Relaxed structures: I-4 Zr3Te(101) on P21/c Ag2SiS3(10-1)

2 cells of Zr3Te(101) on 2 of Ag2SiS3(10-1), with [010] along [101]; the film is strained by +4.2% and +1.5% in the plane and −2.4% along its normal. The learned potential PET-MAD placed the film on the substrate, for up to three pairs of terminations. DFT then relaxed up to 6 Å on each side of the interface, with the rest of the substrate held and the rest of the film rigid, and the same atoms of each slab alone.

The strained slab of I-4 Zr3Te(101) alone (24 Te and 72 Zr atoms), relaxed in r2SCAN+rVV10:
96
Lattice="0 11.5389 0 -13.223 0 0 0 0 26.88" pbc="T T F"
Te -1.934 2.857 6.581
Te -8.546 8.626 6.581
Te -7.613 3.873 6.842
Te -1.002 9.642 6.842
Zr -4.903 2.754 6.854
Zr -11.514 8.524 6.854
Zr -12.829 0.77 7.34
Zr -10.477 2.742 7.26
Zr -6.218 6.54 7.34
Zr -3.867 8.512 7.261
Zr -3.291 5.339 7.799
Zr -9.902 11.109 7.799
Te -11.464 5.755 7.859
Te -4.852 11.524 7.859
Zr -7.762 1.488 8.751
Zr -0.127 3.688 8.848
Zr -1.15 7.258 8.752
Zr -6.739 9.459 8.848
Zr -3.048 2.087 9.233
Zr -9.66 7.856 9.233
Zr -5.657 4.145 9.304
Zr -12.269 9.914 9.304
Zr -9.135 4.526 9.388
Zr -2.523 10.295 9.388
Zr -10.824 1.587 9.925
Zr -4.213 7.356 9.926
Te -0.49 0.877 10.09
Te -7.101 6.646 10.089
Zr -2.426 4.968 10.695
Zr -9.037 10.738 10.695
Zr -5.552 0.191 10.859
Zr -12.163 5.96 10.859
Zr -7.693 2.574 11.497
Zr -1.082 8.343 11.497
Te -4.562 2.883 11.63
Te -11.173 8.653 11.63
Te -10.346 3.774 11.93
Te -3.735 9.543 11.93
Zr -0.073 2.992 12.068
Zr -6.685 8.762 12.068
Zr -2.572 0.734 12.199
Zr -9.184 6.504 12.199
Zr -5.973 5.291 12.583
Zr -12.585 11.06 12.583
Te -7.59 0.068 13.041
Te -0.978 5.837 13.041
Zr -10.39 1.385 13.605
Zr -3.778 7.154 13.605
Zr -2.846 3.737 13.869
Zr -9.458 9.507 13.869
Zr -5.679 2.095 14.179
Zr -8.368 4.141 14.223
Zr -12.291 7.864 14.179
Zr -1.756 9.91 14.223
Zr -11.784 4.626 14.319
Zr -5.173 10.396 14.319
Zr -0.227 1.632 14.78
Zr -6.839 7.401 14.78
Te -3.095 0.884 15.051
Te -9.707 6.654 15.051
Zr -5.122 5.024 15.635
Zr -11.733 10.793 15.635
Zr -8.224 0.142 15.915
Zr -1.613 5.912 15.915
Zr -10.376 2.453 16.455
Te -7.213 2.855 16.512
Zr -3.764 8.222 16.455
Te -0.602 8.624 16.512
Te -12.942 3.83 16.865
Te -6.33 9.599 16.865
Zr -2.692 3.004 17.057
Zr -9.303 8.774 17.057
Zr -5.177 0.817 17.229
Zr -11.789 6.587 17.229
Zr -8.613 5.239 17.372
Zr -2.001 11.009 17.372
Te -3.587 5.733 18.07
Te -10.199 11.502 18.07
Zr -13.113 1.327 18.333
Zr -6.502 7.096 18.333
Zr -5.637 3.785 18.839
Zr -12.249 9.555 18.839
Zr -8.345 2.138 19.061
Zr -1.734 7.907 19.061
Zr -10.885 4.232 19.165
Zr -1.107 4.63 19.211
Zr -4.274 10.001 19.165
Zr -7.719 10.4 19.211
Zr -2.92 1.474 19.506
Zr -9.531 7.244 19.506
Te -5.833 0.942 20.184
Te -12.445 6.711 20.184
Zr -11.081 1.434 20.32
Zr -7.875 5.005 20.302
Zr -4.469 7.204 20.32
Zr -1.263 10.775 20.302
